Relaxed point defects in Hf8C4N (R-3m)

Each is one defect in a periodic cell, named by the atoms that it adds and removes. Nearby atoms may have rearranged, and its site needn't be the most stable one. Unless it was free, the lattice is the bulk crystal's, which may come from another functional.

One interstitial He atom (C28HeHf56N7), relaxed in r2SCAN with the lattice free:
92
Lattice="-1.6346 -8.4935 -0.0004 6.5387 -5.6624 -0.0002 6.5388 -18.873 21.0845" pbc="T T T"
N 4.909 -14.137 0.006
N 3.279 -11.311 0.01
N 1.64 -8.479 0.006
N 4.911 -8.477 0.011
N 0.009 -5.645 0.006
N 3.272 -5.646 0.01
N 1.642 -2.81 0.01
Hf 3.277 -13.194 1.364
Hf 1.64 -10.364 1.364
Hf 4.906 -10.366 1.358
Hf 0.007 -7.533 1.361
Hf 3.277 -7.528 1.358
Hf 6.549 -7.536 1.358
Hf 1.642 -4.703 1.364
C 1.641 -12.252 2.643
C 4.915 -12.252 2.649
C 0.004 -9.416 2.649
C 3.279 -9.418 2.65
C 6.541 -9.42 2.65
C 1.639 -6.593 2.649
C 4.911 -6.593 2.65
Hf 4.907 -14.139 3.919
Hf 0.014 -11.312 3.923
Hf 3.268 -11.313 3.923
Hf 6.547 -11.305 3.919
Hf 1.643 -8.48 3.919
Hf 4.911 -8.477 3.917
Hf 3.275 -5.637 3.923
Hf 4.91 -17.914 6.662
Hf 3.277 -15.083 6.662
Hf 6.546 -15.083 6.662
Hf 1.642 -12.251 6.66
Hf 4.91 -12.251 6.663
Hf 8.181 -12.251 6.663
Hf 3.277 -9.419 6.662
C 3.276 -16.97 7.903
C 6.546 -16.97 7.904
C 1.641 -14.139 7.904
C 4.911 -14.139 7.904
C 8.18 -14.139 7.904
C 3.276 -11.308 7.904
C 6.546 -11.309 7.904
Hf 6.544 -18.857 9.154
Hf 1.641 -16.027 9.151
Hf 4.911 -16.026 9.151
Hf 8.182 -16.026 9.154
Hf 3.276 -13.197 9.154
Hf 6.546 -13.195 9.155
Hf 4.911 -10.364 9.151
Hf 6.529 -22.629 11.907
Hf 4.916 -19.817 11.906
Hf 8.177 -19.794 11.9
Hf 3.276 -16.97 11.9
Hf 6.553 -16.971 11.9
Hf 9.81 -16.977 11.9
Hf 4.922 -14.127 11.907
C 8.178 -21.688 13.14
C 3.276 -18.86 13.14
C 4.913 -16.025 13.14
C 4.911 -21.689 13.19
C 6.548 -18.861 13.156
C 9.816 -18.853 13.156
C 8.175 -16.027 13.156
Hf 8.161 -23.585 14.369
Hf 6.566 -20.751 14.413
Hf 3.27 -20.724 14.412
Hf 9.816 -20.724 14.369
Hf 4.927 -17.926 14.369
Hf 8.18 -17.914 14.402
Hf 6.529 -15.098 14.413
He 9.815 -22.631 16.73
Hf 8.183 -27.374 17.166
Hf 9.814 -24.596 17.206
Hf 6.565 -24.504 17.166
Hf 4.911 -21.687 17.168
Hf 8.113 -21.647 17.206
Hf 11.518 -21.649 17.206
Hf 6.523 -18.846 17.167
C 6.545 -26.406 18.438
C 9.81 -26.421 18.471
C 4.926 -23.571 18.471
C 8.19 -23.57 18.457
C 11.441 -23.568 18.457
C 9.814 -20.754 18.457
C 6.535 -20.731 18.471
Hf 9.818 -28.287 19.749
Hf 4.922 -25.464 19.745
Hf 8.173 -25.471 19.745
Hf 11.453 -25.468 19.749
Hf 6.539 -22.631 19.749
Hf 8.176 -19.789 19.745
Hf 9.815 -22.631 19.78

One interstitial B atom (BC28Hf56N7), relaxed in r2SCAN with the lattice free:
92
Lattice="-8.1752 -2.832 0 6.5402 -5.6639 0 -19.6205 3.7759 21.1276" pbc="T T T"
N -3.269 -5.664 0.002
N 0.002 -5.667 0.002
N 3.272 -5.666 -0.002
N -8.172 -2.832 0
N -4.902 -2.835 0
N -1.631 -2.833 0.002
N 1.635 -2.834 0
Hf -3.268 -7.552 1.349
Hf -4.9 -4.725 1.348
Hf 1.636 -4.722 1.349
Hf -6.537 -1.885 1.348
Hf -3.267 -1.89 1.349
Hf -0.002 -1.891 1.348
Hf -1.633 -4.722 1.354
C -4.905 -6.61 2.641
C -1.632 -6.609 2.638
C -6.538 -3.778 2.642
C -3.268 -3.778 2.638
C 0.002 -3.777 2.638
C -4.901 -0.947 2.641
C -1.632 -0.943 2.641
Hf -6.54 -5.665 3.906
Hf -3.265 -5.665 3.912
Hf 0.001 -5.663 3.912
Hf -8.171 -2.831 3.906
Hf -4.902 -2.836 3.906
Hf -1.634 -2.836 3.912
Hf -3.268 -0.002 3.905
Hf -9.806 -3.78 6.649
Hf -11.442 -0.942 6.649
Hf -4.906 -0.946 6.649
Hf -8.173 -6.609 6.652
Hf -6.538 -3.778 6.655
Hf -3.268 -3.778 6.652
Hf -8.172 -0.946 6.652
C -9.808 -5.665 7.895
C -6.537 -5.664 7.897
C -11.443 -2.834 7.88
C -8.172 -2.835 7.897
C -4.904 -2.834 7.897
C -9.808 -0.002 7.895
C -6.537 -0.001 7.895
Hf -11.443 -4.719 9.133
Hf -8.176 -4.722 9.144
Hf -4.9 -4.724 9.144
Hf -13.076 -1.89 9.133
Hf -9.81 -1.891 9.133
Hf -6.537 -1.886 9.145
Hf -8.173 0.942 9.148
Hf -13.096 -5.669 11.904
Hf -14.724 -2.84 11.898
Hf -11.443 -2.834 11.863
Hf -8.161 -2.847 11.904
Hf -16.337 -0.008 11.898
Hf -13.072 0.016 11.904
Hf -9.808 0.011 11.898
C -11.443 -4.731 13.118
C -13.086 -1.885 13.118
C -9.8 -1.885 13.118
C -14.726 -4.725 13.165
C -16.348 -1.89 13.171
C -14.703 0.933 13.165
C -11.44 0.956 13.165
Hf -16.35 -3.777 14.394
Hf -13.052 -3.758 14.387
Hf -9.837 -3.765 14.387
Hf -11.439 -0.977 14.387
Hf -17.981 -0.944 14.394
Hf -14.712 -0.948 14.394
Hf -13.078 1.886 14.418
B -11.443 -2.834 15.822
Hf -18.009 -4.741 17.219
Hf -19.62 -1.865 17.227
Hf -16.348 -1.89 17.198
Hf -13.048 -1.902 17.219
Hf -21.273 0.928 17.227
Hf -14.691 0.932 17.227
Hf -17.987 0.974 17.219
C -19.615 -3.761 18.499
C -16.333 -3.772 18.482
C -17.985 -0.962 18.482
C -21.253 -0.946 18.49
C -14.726 -0.935 18.482
C -19.634 1.881 18.499
C -16.335 1.875 18.499
Hf -21.25 -2.837 19.792
Hf -17.978 -2.836 19.782
Hf -14.713 -2.828 19.782
Hf -22.893 -0.003 19.792
Hf -19.617 0.003 19.792
Hf -16.352 -0.005 19.782
Hf -17.983 2.83 19.796

One interstitial O atom (C28Hf56N7O), relaxed in r2SCAN with the lattice free:
92
Lattice="-8.1635 -2.8279 0 6.5308 -5.6558 0 -19.5923 3.7705 21.0435" pbc="T T T"
Hf -3.265 -7.543 1.345
Hf -4.895 -4.717 1.342
Hf -1.631 -4.714 1.344
Hf 1.635 -4.714 1.345
Hf -6.528 -1.883 1.342
Hf -3.264 -1.885 1.345
Hf -0.002 -1.886 1.342
C -4.898 -6.598 2.633
C -1.631 -6.599 2.633
C -6.529 -3.772 2.637
C -3.264 -3.772 2.633
C 0.001 -3.771 2.633
C -4.897 -0.945 2.633
C -1.63 -0.943 2.633
Hf -6.53 -5.659 3.905
Hf -3.263 -5.657 3.908
Hf 0.001 -5.655 3.908
Hf -8.164 -2.827 3.905
Hf -4.894 -2.828 3.905
Hf -1.632 -2.83 3.908
Hf -3.264 -0.001 3.911
Hf -8.163 -6.599 6.646
Hf -9.792 -3.774 6.645
Hf -3.264 -3.772 6.646
Hf -11.427 -0.94 6.645
Hf -8.162 -0.943 6.646
Hf -4.9 -0.945 6.645
Hf -6.529 -3.772 6.651
C -9.795 -5.657 7.89
C -6.529 -5.656 7.892
C -11.427 -2.829 7.878
C -8.161 -2.83 7.892
C -4.898 -2.829 7.892
C -9.795 -0.001 7.89
C -6.529 -0.001 7.89
Hf -11.427 -4.712 9.136
Hf -8.164 -4.717 9.146
Hf -4.893 -4.715 9.146
Hf -13.059 -1.887 9.136
Hf -9.796 -1.887 9.136
Hf -6.531 -1.883 9.146
Hf -8.162 0.942 9.143
Hf -13.068 -5.66 11.894
Hf -14.692 -2.834 11.886
Hf -11.427 -2.829 11.851
Hf -8.156 -2.834 11.894
Hf -16.321 0.002 11.886
Hf -13.059 0.007 11.894
Hf -9.8 0.001 11.886
C -11.428 -4.706 13.139
C -16.326 -1.886 13.132
C -13.053 -1.89 13.139
C -9.802 -1.891 13.139
C -14.692 -4.712 13.155
C -14.695 0.941 13.155
C -11.426 0.94 13.155
Hf -16.32 -3.765 14.374
Hf -13.035 -3.754 14.382
Hf -9.822 -3.758 14.382
Hf -17.955 -0.951 14.374
Hf -11.425 -0.974 14.382
Hf -14.701 -0.942 14.374
Hf -13.06 1.884 14.392
O -11.427 -2.829 15.758
Hf -17.981 -4.732 17.129
Hf -19.597 -1.855 17.133
Hf -16.326 -1.886 17.126
Hf -13.033 -1.897 17.129
Hf -21.248 0.92 17.133
Hf -14.662 0.931 17.133
Hf -17.963 0.97 17.129
C -19.588 -3.772 18.392
C -16.324 -3.768 18.394
C -21.224 -0.944 18.419
C -17.956 -0.947 18.394
C -14.697 -0.944 18.394
C -19.592 1.887 18.392
C -16.327 1.882 18.392
Hf -21.223 -2.83 19.693
Hf -17.957 -2.83 19.687
Hf -14.693 -2.827 19.687
Hf -22.857 -0.001 19.693
Hf -19.591 0 19.693
Hf -16.327 -0.002 19.687
Hf -17.958 2.827 19.705
N -22.857 -1.888 21.038
N -19.589 -1.886 21.038
N -16.326 -1.886 21.033
N -24.49 0.942 21.037
N -21.225 0.944 21.038
N -17.958 0.943 21.037
N -19.59 3.768 21.037

One interstitial P atom (C28Hf56N7P), relaxed in r2SCAN with the lattice free:
92
Lattice="-8.1827 -2.8346 0 6.5462 -5.6691 0 -19.6385 3.7793 21.2249" pbc="T T T"
N -3.272 -5.67 0.027
N 0.003 -5.672 0.027
N 3.275 -5.671 0.026
N -8.177 -2.833 0.028
N -4.906 -2.841 0.028
N -1.633 -2.835 0.027
N 1.634 -2.835 0.028
Hf -3.27 -7.561 1.374
Hf -4.906 -4.728 1.375
Hf -1.634 -4.726 1.375
Hf 1.639 -4.725 1.374
Hf -6.543 -1.889 1.375
Hf -3.272 -1.892 1.374
Hf 0 -1.892 1.375
C -4.908 -6.616 2.664
C -1.634 -6.614 2.663
C -6.544 -3.781 2.667
C -3.269 -3.782 2.663
C 0.001 -3.782 2.663
C -4.906 -0.947 2.664
C -1.634 -0.945 2.664
Hf -6.545 -5.671 3.934
Hf -3.27 -5.671 3.935
Hf 0.003 -5.67 3.935
Hf -8.18 -2.835 3.935
Hf -4.906 -2.837 3.935
Hf -1.635 -2.836 3.935
Hf -3.271 -0.002 3.933
Hf -8.18 -6.614 6.674
Hf -9.813 -3.782 6.672
Hf -6.544 -3.781 6.677
Hf -3.272 -3.781 6.674
Hf -11.454 -0.943 6.672
Hf -8.179 -0.947 6.674
Hf -4.91 -0.949 6.672
C -9.817 -5.671 7.915
C -6.544 -5.67 7.918
C -11.453 -2.836 7.903
C -8.179 -2.837 7.918
C -4.908 -2.837 7.918
C -9.816 -0.002 7.915
C -6.544 -0.001 7.915
Hf -11.452 -4.726 9.156
Hf -8.184 -4.727 9.169
Hf -4.904 -4.728 9.169
Hf -13.09 -1.893 9.156
Hf -9.818 -1.89 9.156
Hf -6.543 -1.888 9.169
Hf -8.18 0.943 9.172
Hf -13.108 -5.676 11.911
Hf -14.754 -2.837 11.914
Hf -11.453 -2.836 11.883
Hf -8.167 -2.85 11.911
Hf -16.348 -0.025 11.914
Hf -13.085 0.017 11.911
Hf -9.804 0.023 11.914
C -11.454 -4.732 13.136
C -13.095 -1.888 13.136
C -9.811 -1.889 13.136
C -14.761 -4.738 13.173
C -16.363 -1.891 13.216
C -14.699 0.92 13.173
C -11.447 0.979 13.173
Hf -16.373 -3.783 14.431
Hf -13.126 -3.794 14.358
Hf -9.787 -3.806 14.358
Hf -14.72 -0.954 14.431
Hf -17.997 -0.937 14.431
Hf -11.447 -0.909 14.358
Hf -13.09 1.888 14.449
P -11.453 -2.836 15.874
Hf -19.648 -1.867 17.324
Hf -16.363 -1.891 17.309
Hf -21.288 0.921 17.324
Hf -14.7 0.942 17.324
Hf -17.966 -4.714 17.393
Hf -13.117 -1.868 17.393
Hf -18.007 0.908 17.393
C -19.632 -3.77 18.617
C -16.336 -3.767 18.612
C -18.001 -0.977 18.612
C -21.273 -0.947 18.606
C -14.753 -0.93 18.612
C -19.648 1.886 18.618
C -16.356 1.879 18.618
Hf -21.273 -2.827 19.908
Hf -17.996 -2.834 19.905
Hf -14.73 -2.834 19.905
Hf -22.901 -0.007 19.908
Hf -19.645 -0.007 19.908
Hf -16.363 -0.006 19.905
Hf -18 2.833 19.931

One interstitial F atom (C28FHf56N7), relaxed in r2SCAN with the lattice free:
92
Lattice="-8.1704 -2.8303 0 6.5363 -5.6606 0 -19.6089 3.7737 21.0597" pbc="T T T"
Hf -3.266 -7.549 1.338
Hf -4.9 -4.719 1.34
Hf -1.632 -4.719 1.339
Hf 1.637 -4.718 1.339
Hf -6.533 -1.889 1.339
Hf -3.266 -1.889 1.338
Hf 0.003 -1.889 1.338
C -4.9 -6.606 2.632
C -1.631 -6.606 2.631
C -6.534 -3.775 2.632
C -3.265 -3.775 2.632
C 0.002 -3.775 2.631
C -4.899 -0.945 2.631
C -1.631 -0.945 2.629
Hf -6.534 -5.662 3.904
Hf -3.265 -5.663 3.904
Hf 0.003 -5.662 3.903
Hf -8.168 -2.832 3.9
Hf -4.899 -2.831 3.904
Hf -1.631 -2.832 3.9
Hf -3.266 -0.002 3.9
Hf -8.171 -6.617 6.643
Hf -9.802 -3.775 6.631
Hf -6.531 -3.771 6.64
Hf -3.263 -3.78 6.64
Hf -11.441 -0.945 6.64
Hf -8.156 -0.943 6.643
Hf -4.908 -0.936 6.643
C -9.802 -5.65 7.902
C -6.526 -5.667 7.874
C -11.425 -2.838 7.902
C -8.178 -2.839 7.902
C -4.908 -2.836 7.874
C -9.801 0.007 7.874
C -6.534 -0.002 7.9
Hf -11.476 -4.74 9.104
Hf -8.129 -4.743 9.104
Hf -4.9 -4.719 9.128
Hf -13.07 -1.885 9.145
Hf -6.53 -1.89 9.145
Hf -9.8 -1.843 9.104
Hf -8.171 0.94 9.145
F -9.802 -3.775 10.523
Hf -13.073 -5.661 11.9
Hf -14.704 -2.832 11.917
Hf -11.474 -2.808 11.942
Hf -8.127 -2.811 11.942
Hf -16.34 -0.047 11.942
Hf -13.07 -0.005 11.9
Hf -9.799 0 11.9
C -11.426 -4.712 13.144
C -9.801 -1.901 13.144
C -14.715 0.947 13.144
C -11.436 0.942 13.146
C -14.696 -4.715 13.171
C -16.339 -1.898 13.171
C -13.077 -1.884 13.171
Hf -16.341 -3.771 14.405
Hf -13.073 -3.78 14.405
Hf -9.802 -3.775 14.414
Hf -17.984 -0.948 14.402
Hf -14.699 -0.945 14.405
Hf -11.432 -0.934 14.402
Hf -13.062 1.876 14.402
Hf -17.973 -4.719 17.145
Hf -19.606 -1.889 17.142
Hf -16.339 -1.888 17.142
Hf -13.069 -1.888 17.142
Hf -21.24 0.941 17.142
Hf -17.972 0.941 17.145
Hf -14.704 0.942 17.145
C -19.606 -3.776 18.414
C -16.338 -3.776 18.414
C -21.24 -0.945 18.414
C -17.972 -0.945 18.414
C -14.704 -0.945 18.414
C -19.606 1.885 18.414
C -16.338 1.885 18.417
Hf -21.24 -2.833 19.706
Hf -17.972 -2.832 19.706
Hf -14.704 -2.832 19.705
Hf -22.874 -0.001 19.707
Hf -19.607 -0.001 19.706
Hf -16.338 -0.002 19.707
Hf -17.973 2.829 19.707
N -22.874 -1.889 21.053
N -19.606 -1.889 21.053
N -16.338 -1.888 21.052
N -13.07 -1.889 21.052
N -24.508 0.942 21.053
N -21.241 0.941 21.052
N -17.973 0.942 21.053

One interstitial Cu atom (C28CuHf56N7), relaxed in r2SCAN with the lattice free:
92
Lattice="-8.1883 -2.8449 0.0016 6.5496 -5.6868 0.0066 13.1064 15.1479 21.0876" pbc="T T T"
N -3.284 -5.669 0.039
N 3.277 -5.658 0.045
N -4.912 -2.833 0.045
N -1.64 -2.836 0.047
N 1.653 -2.824 0.036
N 0.014 0.009 0.046
N 0.009 -5.67 0.063
Hf -1.633 -4.731 1.407
Hf 1.63 -4.713 1.406
Hf 4.925 -4.718 1.407
Hf -6.538 -1.872 1.402
Hf -3.28 -1.871 1.401
Hf -0.001 -1.886 1.404
Hf 3.28 -1.874 1.39
C 0.002 -3.776 2.699
C 3.282 -3.772 2.688
C 6.554 -3.769 2.698
C -4.91 -0.927 2.696
C -1.636 -0.928 2.689
C 1.638 -0.927 2.684
C 4.917 -0.925 2.686
Hf -1.638 -2.819 3.944
Hf 4.908 -2.816 3.949
Hf 8.19 -2.822 3.947
Hf -3.267 0.027 3.943
Hf 0.007 0.016 3.942
Hf 3.274 0.015 3.945
Hf 1.649 -2.814 3.952
Hf 1.639 -0.938 6.692
Hf 4.911 -0.938 6.689
Hf 8.193 -0.94 6.69
Hf -3.272 1.902 6.692
Hf 0.001 1.902 6.69
Hf 3.277 1.91 6.691
Hf 6.553 1.911 6.687
C 3.278 0.012 7.929
C 6.552 0.012 7.916
C 9.827 0.01 7.932
C -1.636 2.854 7.93
C 1.639 2.854 7.929
C 4.916 2.855 7.933
C 8.19 2.855 7.931
Hf 1.64 0.957 9.177
Hf 4.917 0.961 9.166
Hf 8.186 0.958 9.166
Hf 11.464 0.963 9.176
Hf 0.003 3.808 9.16
Hf 3.277 3.803 9.171
Hf 6.555 3.802 9.183
Hf 4.938 2.845 11.946
Hf 8.174 2.841 11.942
Hf 11.476 2.83 11.93
Hf 0.005 5.695 11.902
Hf 3.281 5.682 11.928
Hf 6.534 5.677 11.924
Hf 9.837 5.685 11.913
C 8.192 6.627 13.139
C 3.278 3.782 13.171
C 6.553 3.795 13.204
C 9.834 3.787 13.169
C 13.109 3.794 13.169
C 1.641 6.639 13.165
C 4.913 6.63 13.196
Hf 4.894 4.741 14.42
Hf 8.206 4.737 14.392
Hf 11.451 4.744 14.4
Hf 3.298 7.595 14.405
Hf 6.618 7.59 14.429
Hf 9.778 7.599 14.419
Hf 14.744 4.68 14.494
C 8.199 8.489 15.831
Hf 14.764 6.969 17.065
Hf 6.429 9.317 17.103
Hf 9.955 9.316 17.111
Hf 11.576 6.557 17.24
Hf 8.222 6.705 17.221
Hf 3.21 9.447 17.226
Hf 13.08 9.46 17.241
Cu 8.187 10.543 18.196
C 9.878 7.551 18.499
C 13.109 7.602 18.523
C 16.388 7.61 18.51
C 4.888 10.392 18.49
C 11.478 10.417 18.508
C 14.733 10.41 18.514
Hf 11.472 8.53 19.795
Hf 14.743 8.521 19.802
Hf 18.027 8.519 19.774
Hf 13.112 11.364 19.789
Hf 8.2 8.446 19.887
Hf 6.479 11.411 19.887
Hf 9.918 11.415 19.877

One interstitial Cl atom (C28ClHf56N7), relaxed in r2SCAN with the lattice free:
92
Lattice="-8.1783 -2.8331 0 6.5427 -5.6661 0 -19.628 3.7774 21.1773" pbc="T T T"
Hf -3.268 -7.556 1.338
Hf -4.904 -4.723 1.341
Hf -1.634 -4.724 1.34
Hf 1.638 -4.723 1.34
Hf -6.539 -1.89 1.34
Hf -3.27 -1.891 1.338
Hf 0.003 -1.891 1.338
C -4.904 -6.612 2.631
C -1.634 -6.612 2.631
C -6.54 -3.779 2.631
C -3.268 -3.779 2.631
C 0.003 -3.779 2.631
C -4.904 -0.947 2.631
C -1.633 -0.946 2.625
Hf -6.54 -5.668 3.904
Hf -3.268 -5.668 3.904
Hf 0.003 -5.668 3.907
Hf -8.177 -2.835 3.897
Hf -4.905 -2.834 3.904
Hf -1.632 -2.834 3.897
Hf -3.268 -0.003 3.897
Hf -8.175 -6.633 6.644
Hf -9.811 -3.779 6.622
Hf -6.535 -3.778 6.636
Hf -3.271 -3.784 6.636
Hf -11.45 -0.942 6.636
Hf -8.157 -0.935 6.644
Hf -4.923 -0.936 6.644
C -9.812 -5.667 7.881
C -6.516 -5.684 7.874
C -11.446 -2.834 7.881
C -8.176 -2.836 7.881
C -4.93 -2.847 7.875
C -9.809 0.027 7.875
C -6.54 -0.002 7.924
Hf -11.506 -4.754 9.081
Hf -8.12 -4.76 9.081
Hf -4.904 -4.724 9.147
Hf -9.808 -1.824 9.081
Hf -13.089 -1.884 9.162
Hf -6.532 -1.888 9.162
Hf -8.178 0.934 9.162
Cl -9.811 -3.779 10.582
Hf -13.091 -5.67 12.001
Hf -14.718 -2.835 12.016
Hf -13.076 -0.008 12.001
Hf -9.809 0.007 12.001
Hf -11.503 -2.799 12.082
Hf -8.117 -2.805 12.082
Hf -16.357 -0.068 12.082
C -11.447 0.943 13.24
C -14.692 -4.711 13.289
C -11.447 -4.722 13.282
C -16.356 -1.919 13.289
C -13.107 -1.874 13.289
C -9.81 -1.891 13.282
C -14.72 0.942 13.282
Hf -16.352 -3.774 14.527
Hf -13.088 -3.78 14.527
Hf -9.811 -3.779 14.542
Hf -18.008 -0.957 14.519
Hf -14.715 -0.95 14.527
Hf -11.447 -0.925 14.519
Hf -13.064 1.877 14.519
Hf -17.991 -4.725 17.266
Hf -19.625 -1.89 17.256
Hf -16.355 -1.89 17.259
Hf -13.082 -1.89 17.259
Hf -21.261 0.942 17.259
Hf -17.988 0.942 17.266
Hf -14.719 0.944 17.266
C -19.626 -3.78 18.532
C -16.354 -3.779 18.533
C -21.261 -0.946 18.532
C -17.989 -0.946 18.532
C -14.718 -0.946 18.533
C -19.625 1.887 18.533
C -16.354 1.887 18.538
Hf -21.26 -2.836 19.823
Hf -17.989 -2.834 19.823
Hf -14.718 -2.835 19.822
Hf -22.896 -0.001 19.825
Hf -19.627 -0.002 19.823
Hf -16.354 -0.003 19.825
Hf -17.991 2.832 19.825
N -22.897 -1.891 21.172
N -19.625 -1.89 21.17
N -16.354 -1.89 21.169
N -13.082 -1.89 21.169
N -24.532 0.943 21.172
N -21.261 0.942 21.169
N -17.99 0.943 21.172

One interstitial H atom (C28HHf56N7), relaxed in r2SCAN with the lattice free:
92
Lattice="-8.1679 -2.8294 0 6.5343 -5.6589 0 -19.6029 3.7726 21.0284" pbc="T T T"
Hf -3.265 -7.546 1.323
Hf -4.897 -4.718 1.323
Hf -1.631 -4.717 1.324
Hf 1.636 -4.718 1.323
Hf -6.532 -1.886 1.323
Hf -3.264 -1.888 1.323
Hf 0.001 -1.889 1.323
C -4.899 -6.604 2.614
C -1.631 -6.605 2.612
C -6.532 -3.774 2.615
C -3.266 -3.774 2.612
C 0.003 -3.773 2.612
C -4.898 -0.945 2.614
C -1.631 -0.944 2.614
Hf -6.533 -5.662 3.884
Hf -3.262 -5.66 3.888
Hf 0.001 -5.659 3.888
Hf -8.166 -2.83 3.884
Hf -4.896 -2.831 3.884
Hf -1.632 -2.834 3.888
Hf -3.265 -0.002 3.886
Hf -8.165 -6.604 6.627
Hf -9.8 -3.774 6.629
Hf -6.532 -3.774 6.628
Hf -3.264 -3.774 6.627
Hf -11.432 -0.946 6.629
Hf -8.166 -0.945 6.627
Hf -4.898 -0.944 6.629
C -9.799 -5.66 7.871
C -6.532 -5.661 7.869
C -11.432 -2.831 7.872
C -8.165 -2.831 7.869
C -4.898 -2.831 7.869
C -9.799 -0.002 7.871
C -6.531 -0.002 7.871
Hf -11.433 -4.718 9.122
Hf -8.165 -4.716 9.12
Hf -4.899 -4.718 9.12
Hf -13.066 -1.888 9.122
Hf -9.798 -1.888 9.122
Hf -6.531 -1.888 9.12
Hf -8.165 0.941 9.122
Hf -13.063 -5.66 11.867
Hf -14.7 -2.83 11.868
Hf -11.432 -2.831 11.874
Hf -8.167 -2.829 11.867
Hf -16.334 -0.003 11.868
Hf -13.067 -0.005 11.867
Hf -9.797 -0.002 11.868
C -14.705 -4.721 13.111
C -11.432 -4.715 13.118
C -16.333 -1.888 13.118
C -13.064 -1.89 13.118
C -9.801 -1.889 13.118
C -14.694 0.939 13.111
C -11.433 0.947 13.111
Hf -16.335 -3.775 14.36
Hf -13.082 -3.783 14.355
Hf -9.784 -3.784 14.355
Hf -17.966 -0.943 14.36
Hf -14.698 -0.946 14.36
Hf -11.432 -0.927 14.355
Hf -13.066 1.885 14.357
H -11.432 -2.831 15.786
Hf -17.965 -4.715 17.096
Hf -19.6 -1.894 17.093
Hf -16.333 -1.888 17.094
Hf -13.069 -1.888 17.096
Hf -21.229 0.945 17.093
Hf -17.965 0.938 17.096
Hf -14.705 0.944 17.093
C -19.601 -3.774 18.369
C -16.329 -3.773 18.366
C -21.234 -0.945 18.361
C -17.967 -0.949 18.366
C -14.702 -0.942 18.366
C -19.6 1.884 18.369
C -16.332 1.885 18.369
Hf -21.233 -2.834 19.656
Hf -17.967 -2.832 19.655
Hf -14.699 -2.831 19.655
Hf -22.87 -0.001 19.656
Hf -19.598 0 19.656
Hf -16.334 -0.001 19.655
Hf -17.967 2.828 19.657
N -22.867 -1.887 21.002
N -19.601 -1.888 21.002
N -16.333 -1.888 21.003
N -13.065 -1.888 21.003
N -24.502 0.941 21.003
N -21.233 0.941 21.002
N -17.967 0.942 21.003
